Relaxed structures from a DFT study of the reaction Si-H + NH3 → Si-NH2 + H2 of one molecule with one Si-H bond in hydrogenated amorphous silicon nitride (SiN:H) with 20% H (modelled as Si44N62H26)

They can include metastable forms, forms that only their symmetry keeps from distorting, and reference structures, such as a clean host or a free molecule. Many lattices were held, and may come from another functional. Learned potentials proposed many of the starting structures, and made any amorphous part.

A cell of the film with the gas or its products, at a minimum along the reaction's path (29 H, 63 N and 44 Si atoms), relaxed in r2SCAN+rVV10:
136
Lattice="11.4759 -0.229 0.0506 -0.2291 11.1888 0.0693 0.0506 0.0698 11.2441" pbc="T T T"
N 0.984 3.821 0.071
N 10.487 1.588 0.242
H 2.992 1.745 0.311
Si 6.806 8.388 0.287
N 8.265 9.346 0.288
H 0.906 0.377 0.438
N 1.227 6.612 0.462
N 5.532 9.568 0.494
H 1.21 11.045 0.517
N 2.781 8.912 0.643
H 8.829 3.805 0.712
N 9.806 4.103 0.792
H 10.615 8.04 0.798
N -0.054 8.886 0.816
H 11.128 9.62 0.765
N 2.717 1.923 1.275
H 6.098 6.524 1.398
Si 1.527 3.151 1.54
N 6.613 7.367 1.63
H 5.065 1.072 1.719
Si 10.341 1.213 1.887
Si 8.744 9.675 1.999
Si 1.25 6.183 2.111
N 4.671 0.285 2.242
Si 5.471 10.053 2.208
Si 9.883 4.821 2.339
N 10.197 10.657 2.331
N 1.951 4.607 2.388
Si 2.809 8.926 2.389
Si 2.97 0.714 2.489
H 9.042 1.637 2.465
N 0.222 2.299 2.452
N 11.067 6.079 2.642
N 8.272 5.501 2.662
N 9.048 8.142 2.711
N 7.168 10.136 2.823
N 1.834 10.378 2.768
H 4.857 6.227 2.856
Si 7.715 7.097 2.871
N 2.207 7.376 2.922
H 2.732 4.575 3.038
N 4.474 8.886 3.027
Si 0.132 10.365 3.371
Si 10.316 7.351 3.58
Si 5.136 7.387 3.734
N 2.451 1.752 3.793
N 9.745 3.939 3.914
Si 0.771 1.949 4.006
H 4.697 0.699 4.235
Si 8.539 5.103 4.292
N 11.177 8.661 4.287
N 6.774 7.285 4.363
H 7.275 1.621 4.475
Si 7.397 10.544 4.548
N 0.35 0.368 4.588
Si 2.546 7.158 4.57
N 6.809 0.786 4.822
N 9.504 6.474 4.835
N 9.187 -0.119 4.91
H 9.715 10.401 4.964
H 5.399 4.723 5.099
H 7.421 4.736 5.134
N 4.168 7.006 5.09
N 4.359 0.698 5.2
N 0.448 3.169 5.212
N 1.757 5.79 5.246
N 2.065 8.633 5.3
Si 3.033 1.649 5.381
Si 10.268 3.506 5.479
N 3.263 3.311 5.783
Si 1.759 4.146 5.764
Si 0.451 8.728 5.808
N 6.987 9.482 5.905
N 8.9 2.58 6.043
H 2.743 8.993 5.965
Si 5.718 1.045 6.124
Si 7.093 7.77 6.062
Si 4.818 3.933 6.201
Si 0.553 0.29 6.315
Si 9.183 0.909 6.284
Si 9.91 6.344 6.477
N 2.011 1.086 6.618
N 5.976 2.705 6.591
N -0.032 7.322 6.726
N 10.315 4.667 6.842
Si 1.394 6.396 6.824
Si 4.34 6.729 6.766
N 8.44 7.083 7.004
N 0.323 9.884 7.01
N 10.678 0.783 7.098
Si 7.615 3.225 7.069
H 7.495 4.688 7.097
N 5.789 7.489 7.288
N 7.944 0.553 7.399
N 4.335 5.092 7.401
N 2.8 7.236 7.426
Si 6.793 10.313 7.434
N 1.423 4.691 7.47
N 5.26 11.11 7.541
H 2.211 1.368 7.573
H 8.201 7.063 7.995
Si 11.211 4.161 8.298
Si 2.998 4.703 8.447
H 4.368 1.901 8.654
N 7.976 2.84 8.716
Si 0.207 9.614 8.736
Si 10.779 0.952 8.799
N 7.166 9.383 8.848
Si 5.96 8.076 8.916
Si 5.046 0.64 8.994
Si 7.918 1.175 9.027
H 3.112 3.354 9.01
N 10.938 2.647 9.121
Si 2.818 7.552 9.088
N 0.591 0.093 9.173
N 10.094 8.871 9.299
H 7.677 3.51 9.417
H 10.016 7.859 9.432
N 4.317 8.317 9.537
N 1.425 8.544 9.53
N 9.3 0.274 9.562
N 11.233 5.109 9.673
N 2.638 5.864 9.652
H 2.779 11.014 9.731
Si 8.709 9.764 9.832
N 6.5 0.859 9.92
H 0.896 0.234 10.133
N 3.732 10.991 10.101
N 6.771 7.302 10.22
H 6.404 6.41 10.547
Si 1.18 5.454 10.552
H 6.545 0.187 10.691
Si 10.903 3.273 10.836
Si 4.107 9.484 10.849
H 9.915 1.075 10.918
Si 1.347 8.327 11.269

A cell of the film after the reaction, with the volatile product taken out (27 H, 63 N and 44 Si atoms), relaxed in r2SCAN+rVV10:
134
Lattice="11.4759 -0.229 0.0506 -0.2291 11.1888 0.0693 0.0506 0.0698 11.2441" pbc="T T T"
N 0.913 3.854 0.06
H 2.9 1.676 0.234
N 10.518 1.486 0.275
Si 6.817 8.383 0.286
N 8.278 9.34 0.293
N 1.189 6.64 0.454
N 5.546 9.566 0.492
N 2.809 8.895 0.649
H 8.781 3.862 0.672
H 10.603 8.286 0.678
N 9.78 4.058 0.781
N 0.001 9.009 0.794
H -0.167 10.008 0.751
N 2.572 1.826 1.185
H 6.081 6.532 1.401
Si 1.485 3.14 1.509
H 5.02 1.044 1.637
N 6.62 7.362 1.628
Si 10.337 1.174 1.928
Si 8.744 9.66 2.011
Si 1.247 6.178 2.094
N 4.639 0.276 2.198
Si 5.468 10.052 2.204
N 1.959 4.593 2.339
Si 9.882 4.8 2.337
Si 2.926 0.684 2.439
Si 2.811 8.913 2.391
N 10.192 10.636 2.376
H 9.02 1.61 2.452
N 0.186 2.321 2.469
N 11.067 6.06 2.644
N 8.274 5.486 2.656
N 9.05 8.128 2.716
N 1.809 10.356 2.748
N 7.17 10.132 2.829
H 4.855 6.23 2.856
Si 7.716 7.083 2.871
N 2.203 7.362 2.923
H 2.707 4.546 3.027
N 4.475 8.886 3.033
Si 0.129 10.349 3.393
Si 10.319 7.336 3.587
N 2.449 1.748 3.746
Si 5.132 7.384 3.743
N 9.742 3.921 3.911
Si 0.772 1.951 4.003
H 4.708 0.703 4.199
Si 8.539 5.089 4.289
N 11.172 8.65 4.309
N 6.774 7.273 4.363
H 7.31 1.617 4.496
N 0.364 0.368 4.6
Si 2.535 7.153 4.578
Si 7.409 10.539 4.556
N 6.824 0.784 4.82
N 9.501 6.458 4.836
N 9.203 -0.134 4.938
H 9.719 10.373 4.994
H 5.421 4.743 5.12
H 7.418 4.717 5.124
N 4.161 7 5.094
N 4.367 0.695 5.163
N 0.457 3.168 5.21
Si 3.046 1.654 5.336
N 1.745 5.789 5.259
N 2.067 8.639 5.3
Si 10.277 3.502 5.48
N 3.277 3.316 5.738
Si 1.768 4.143 5.769
Si 0.46 8.734 5.832
N 6.989 9.474 5.905
N 8.913 2.568 6.048
H 2.755 8.993 5.958
Si 5.716 1.041 6.105
Si 7.092 7.761 6.063
Si 4.822 3.935 6.198
Si 0.577 0.304 6.327
Si 9.207 0.902 6.307
Si 9.913 6.342 6.48
N 2.039 1.102 6.6
N 5.978 2.699 6.577
N -0.034 7.328 6.729
N 10.32 4.664 6.836
Si 1.381 6.381 6.849
Si 4.334 6.718 6.771
N 8.441 7.08 7.004
N 0.353 9.902 7.037
N 10.709 0.803 7.133
Si 7.616 3.215 7.06
H 7.501 4.679 7.086
N 5.788 7.479 7.288
N 7.96 0.541 7.408
N 4.329 5.08 7.407
N 2.794 7.226 7.433
Si 6.798 10.309 7.432
H 2.253 1.417 7.542
N 1.434 4.663 7.474
N 5.266 11.112 7.527
H 8.206 7.062 7.997
Si 11.197 4.207 8.319
Si 2.996 4.7 8.467
H 4.365 1.895 8.645
N 7.961 2.834 8.711
Si 10.785 0.976 8.836
N 7.171 9.381 8.848
Si 0.229 9.636 8.767
Si 5.967 8.068 8.915
Si 5.043 0.634 8.983
Si 7.912 1.171 9.03
H 3.12 3.351 9.032
Si 2.825 7.545 9.096
N 10.896 2.693 9.175
N 0.6 0.117 9.255
N 10.109 8.884 9.302
H 7.667 3.511 9.407
H 10.037 7.866 9.394
N 11.26 5.309 9.548
N 4.328 8.31 9.537
N 1.451 8.564 9.534
N 9.298 0.281 9.577
N 2.643 5.861 9.675
H 2.778 11.007 9.741
Si 8.716 9.763 9.834
N 6.494 0.852 9.917
N 3.737 10.981 10.094
H 0.843 0.253 10.238
N 6.784 7.298 10.217
Si 1.122 5.498 10.52
H 6.418 6.406 10.546
H 6.535 0.172 10.683
Si 4.12 9.478 10.847
Si 10.865 3.158 10.914
H 9.927 0.986 10.951
Si 1.365 8.352 11.269
